Relaxed structures from a DFT study of interstitial F in amorphous In-Ga-Zn oxide (In:Ga:Zn = 2:2:1)

They can include metastable forms and reference structures, such as a clean host or a free molecule. Learned potentials proposed many of the starting structures, and made any amorphous part.

A periodic cell (FGa28In28O98Zn14, charge -1), relaxed in r2SCAN:
169
Lattice="12.8371 0 0 0 12.8371 0 0 0 12.8371" pbc="T T T"
O 6.811 9.515 0.128
O 6.201 1.525 0.259
O 0.253 0.117 0.43
Ga 7.814 0.652 0.37
O 4.695 11.506 0.414
O 9.241 1.74 0.567
O 2.528 5.007 0.557
O 6.742 6.691 0.614
Ga 11.564 11.927 0.602
In 5.697 3.541 0.661
Ga 11.189 8.792 0.735
Ga 1.334 9.987 0.853
Ga 2.525 3.18 1.036
In 1.025 6.434 1.019
O 9.354 4.975 1.133
O 9.416 8.869 1.18
In 8.293 10.671 1.18
O 1.975 8.355 1.278
O 12.337 10.242 1.305
O 12.503 4.656 1.418
O 3.233 0.826 1.492
O 11.953 7.376 1.638
In 5.606 8.148 1.619
Ga 7.746 5.661 1.743
Ga 1.403 0.38 1.893
Zn 10.921 5.756 1.906
O 2.13 11.299 1.882
O 10.247 11.981 1.851
O 7.415 12.435 1.896
O 7.084 3.946 2.132
Ga 3.963 11.216 2.096
In 9.298 3.007 2.174
O 1.427 2.387 2.345
O 4.188 3.46 2.327
O 11.253 2.367 2.561
O 4.314 6.699 2.707
Ga 12.764 3.365 2.784
O 4.421 9.513 2.774
O 7.278 9.48 2.766
In 4.366 1.382 3.151
O 1.257 6.531 3.17
O 7.781 6.695 3.212
In 2.748 8.086 3.208
In 9.012 8.326 3.316
Zn 12.382 10.679 3.28
O 0.242 12.792 3.279
In 10.869 0.444 3.38
Ga 4.173 5.014 3.429
Ga 7.439 0.228 3.631
O 4.737 12.065 3.566
O 8.959 1.281 3.721
O 6.316 1.749 3.722
O 10.895 9.202 3.666
O 10.569 6.3 3.807
In 12.325 7.619 3.924
O 8.786 3.927 4.043
O 0.845 9.375 3.968
Ga 6.905 3.518 4.092
In 6.018 10.214 4.273
O 5.714 4.864 4.447
O 12.768 4.015 4.507
O 2.912 4.581 4.694
O 11.332 11.621 4.694
Zn 6.659 6.516 4.786
O 7.42 11.683 4.839
Zn 1.243 5.497 4.88
O 3.436 1.233 4.962
Ga 9.796 5.233 5.085
O 5.907 8.202 5.12
O 2.92 8.392 5.28
In 0.381 0.057 5.415
O 11.271 1.32 5.441
O 8.968 8.802 5.435
Ga 10.46 10.057 5.363
Zn 9.144 2.341 5.455
Ga 1.552 9.641 5.646
O 0.352 6.941 5.717
O 1.927 11.517 5.727
In 2.724 2.923 5.904
Ga 12.172 2.982 5.974
O 7.09 3.087 5.982
O 8.219 5.898 5.968
In 3.946 12.305 5.951
O 0.934 1.945 6.122
O 10.395 3.8 6.131
Ga 4.499 8.545 6.171
O 4.775 10.412 6.162
O 11.78 9.361 6.444
Ga 10.574 0.141 6.786
O 8.712 0.924 6.768
Ga 8.982 7.538 6.788
O 9.729 11.265 6.758
O 5.839 0.103 6.865
O 10.565 6.485 6.89
Ga 6.085 1.877 6.976
In 7.677 11.827 7.024
O 4.325 2.409 7.375
O 12.432 12.336 7.37
In 7.394 4.603 7.511
In 12.397 7.624 7.486
O 1.54 9.567 7.491
O 2.481 4.231 7.622
O 12.51 3.78 7.689
F 7.259 7.389 7.717
O 4.255 8.215 7.967
Zn 1.362 11.493 7.972
O 5.529 5.309 8.102
Zn 10.798 10.086 8.052
O 6.768 10.223 8.075
In 10.784 4.784 8.184
O 3.381 12.136 8.176
O 10.793 1.257 8.303
Ga 4.193 4.098 8.294
O 9.358 8.536 8.349
O 6.826 2.587 8.53
Ga 2.476 8.422 8.602
In 4.739 10.411 8.63
Ga 1.152 3.488 8.714
O 8.98 4.055 8.725
O 1.312 7.057 8.671
In 8.827 1.704 8.814
Ga 7.67 8.99 9.091
Ga 11.883 0.069 9.243
O 11.953 8.889 9.198
In 3.596 1.154 9.306
O 1.591 1.821 9.341
O 8.254 12.332 9.281
Zn 5.211 6.844 9.351
O 11.671 6.19 9.505
O 10.793 11.378 9.507
O 0.628 11.882 9.834
O 3.115 9.563 9.902
O 4.209 3.348 9.966
O 1.143 4.527 10.25
Ga 0.572 6.29 10.184
In 10.392 7.781 10.223
O 6.464 8.054 10.154
Zn 6.741 12.363 10.434
O 5.371 0.924 10.496
O 3.757 6.323 10.519
O 5.396 10.979 10.547
In 6.424 2.754 10.598
O 8.727 9.532 10.642
Zn 2.398 11.162 10.732
Ga 9.308 11.353 10.705
O 8.379 1.875 10.813
In 12.298 10.229 10.8
O 11.722 1.039 10.865
O 2.817 0.155 11.184
O 9.032 6.585 11.235
In 2.994 4.538 11.341
In 0.897 1.054 11.355
Zn 10.166 1.991 11.631
O 10.725 3.843 11.638
Zn 3.023 7.767 11.666
O 1.222 6.949 11.753
O 11.516 8.512 11.825
O 6.953 4.231 11.925
Zn 9.018 4.741 11.855
In 7.62 7.899 11.911
O 1.247 10.195 11.909
O 10.755 11.189 12.011
Ga 5.254 10.114 12.129
O 8.059 12.001 12.093
O 1.212 2.809 12.431
Zn 12.388 3.738 12.449
In 4.383 0.641 12.486
O 3.918 2.892 12.555
O 4.373 8.617 12.672

A periodic cell (FGa28In28O98Zn14, charge -1), relaxed in HSE06:
169
Lattice="12.8371 0 0 0 12.8371 0 0 0 12.8371" pbc="T T T"
O 6.795 9.502 0.111
O 6.182 1.495 0.295
O 0.265 0.122 0.424
Ga 7.805 0.642 0.392
O 4.678 11.5 0.395
O 2.522 5.017 0.543
O 9.207 1.756 0.576
O 6.768 6.72 0.645
Ga 11.577 11.93 0.592
In 5.703 3.509 0.673
Ga 11.182 8.794 0.741
Ga 1.325 9.974 0.838
Ga 2.524 3.204 1.034
In 1.01 6.431 1.03
O 9.351 4.971 1.16
O 9.423 8.916 1.214
In 8.255 10.658 1.158
O 1.972 8.345 1.266
O 12.336 10.238 1.297
O 12.513 4.657 1.433
O 3.25 0.782 1.522
O 11.945 7.378 1.636
In 5.585 8.156 1.599
Ga 7.749 5.67 1.769
Ga 1.406 0.371 1.89
Zn 10.925 5.753 1.928
O 2.117 11.285 1.863
O 10.289 12.012 1.852
O 7.44 12.417 1.911
O 7.072 3.962 2.135
Ga 3.947 11.228 2.08
In 9.299 3.003 2.18
O 1.43 2.384 2.313
O 4.191 3.46 2.332
O 11.249 2.38 2.576
O 4.313 6.697 2.695
O 4.408 9.516 2.743
Ga 12.773 3.357 2.785
O 7.25 9.479 2.756
In 4.383 1.373 3.151
O 1.256 6.548 3.169
O 7.862 6.685 3.245
In 2.754 8.079 3.188
In 8.992 8.377 3.322
Zn 12.364 10.673 3.273
O 0.254 12.808 3.289
In 10.885 0.452 3.381
Ga 4.189 5.014 3.434
Ga 7.456 0.224 3.639
O 4.735 12.051 3.553
O 8.974 1.27 3.729
O 6.33 1.746 3.699
O 10.893 9.186 3.684
O 10.626 6.26 3.828
In 12.328 7.621 3.936
O 8.777 3.909 4.04
O 0.837 9.38 3.969
Ga 6.9 3.515 4.092
In 5.989 10.229 4.252
O 5.737 4.885 4.436
O 12.814 3.991 4.506
O 2.932 4.584 4.703
O 11.334 11.623 4.687
Zn 6.688 6.539 4.79
O 7.393 11.679 4.84
Zn 1.252 5.501 4.873
O 3.497 1.253 4.974
Ga 9.783 5.217 5.061
O 5.898 8.221 5.093
O 2.947 8.418 5.243
In 0.377 0.057 5.415
O 8.973 8.805 5.439
Ga 10.459 10.066 5.369
O 11.276 1.319 5.452
Zn 9.164 2.334 5.458
Ga 1.605 9.673 5.607
O 0.358 6.948 5.717
O 1.944 11.543 5.716
In 2.734 2.922 5.899
Ga 12.19 2.979 5.968
O 7.074 3.084 5.983
O 8.245 5.891 5.987
In 3.954 12.326 5.971
O 0.954 1.938 6.104
O 10.419 3.811 6.106
Ga 4.51 8.555 6.167
O 4.759 10.424 6.167
O 11.731 9.363 6.475
O 9.718 11.277 6.75
Ga 10.58 0.138 6.795
O 8.712 0.929 6.777
Ga 8.997 7.543 6.795
O 5.851 0.107 6.868
O 10.586 6.514 6.938
Ga 6.085 1.877 6.987
In 7.677 11.832 7.017
O 4.329 2.402 7.384
O 1.52 9.565 7.442
O 12.433 12.348 7.359
In 7.403 4.583 7.503
In 12.411 7.656 7.473
O 2.495 4.216 7.615
O 12.508 3.759 7.69
F 7.24 7.442 7.656
O 4.238 8.2 7.948
Zn 1.352 11.489 7.96
O 5.547 5.283 8.113
Zn 10.753 10.064 8.068
O 6.758 10.246 8.079
In 10.8 4.796 8.165
O 3.388 12.172 8.165
O 10.782 1.23 8.32
Ga 4.202 4.082 8.297
O 9.336 8.521 8.375
O 6.831 2.585 8.535
Ga 2.469 8.452 8.572
In 4.736 10.447 8.615
Ga 1.16 3.487 8.704
O 9.004 4.038 8.674
O 1.298 7.097 8.688
In 8.829 1.698 8.812
Ga 7.651 9 9.088
O 11.933 8.863 9.211
Ga 11.876 0.05 9.255
In 3.592 1.16 9.32
Zn 5.189 6.834 9.339
O 8.257 12.332 9.296
O 1.601 1.831 9.352
O 10.786 11.362 9.507
O 11.66 6.148 9.555
O 3.109 9.644 9.814
O 0.613 11.863 9.816
O 4.208 3.336 9.967
O 6.468 8.024 10.133
O 1.172 4.541 10.223
Ga 0.57 6.29 10.182
In 10.39 7.75 10.225
Zn 6.741 12.365 10.446
O 5.364 0.928 10.514
O 3.765 6.291 10.546
O 5.411 10.966 10.536
In 6.428 2.746 10.593
O 8.695 9.539 10.644
Zn 2.361 11.175 10.73
Ga 9.301 11.343 10.707
O 8.377 1.879 10.798
In 12.279 10.213 10.795
O 11.733 1.036 10.867
O 2.804 0.169 11.19
In 2.988 4.507 11.336
O 9.02 6.59 11.25
In 0.895 1.078 11.356
Zn 10.155 1.985 11.634
O 10.715 3.827 11.679
Zn 3.022 7.675 11.733
O 1.195 6.931 11.768
O 11.471 8.523 11.827
O 6.928 4.204 11.935
Zn 9.025 4.751 11.887
In 7.591 7.889 11.89
O 1.225 10.179 11.896
O 10.766 11.211 11.997
Ga 5.24 10.112 12.114
O 8.061 12 12.112
O 1.216 2.83 12.414
In 4.367 0.64 12.493
Zn 12.384 3.747 12.473
O 3.915 2.883 12.574
O 4.372 8.607 12.655
